Relaxed crystal structures

Al2Mo3O12 (R-3c), relaxed in r2SCAN:
{"group": "R-3c", "cell": {"a": 9.021, "c": 23.241}, "sites": [["Al", "12c", 0, 0, 0.1419], ["Mo", "18e", 0.281, 0, 0.25], ["O", "36f", 0.1476, -0.0399, 0.1898], ["O", "36f", 0.1844, 0.1517, 0.096]]}

BeMoO4 (Pm-3n), relaxed in r2SCAN:
{"group": "Pm-3n", "cell": {"a": 9.41}, "sites": [["Be", "6c", 0.25, 0, 0.5], ["Mo", "6d", 0.25, 0.5, 0], ["O", "24k", 0, 0.3587, 0.3481]]}
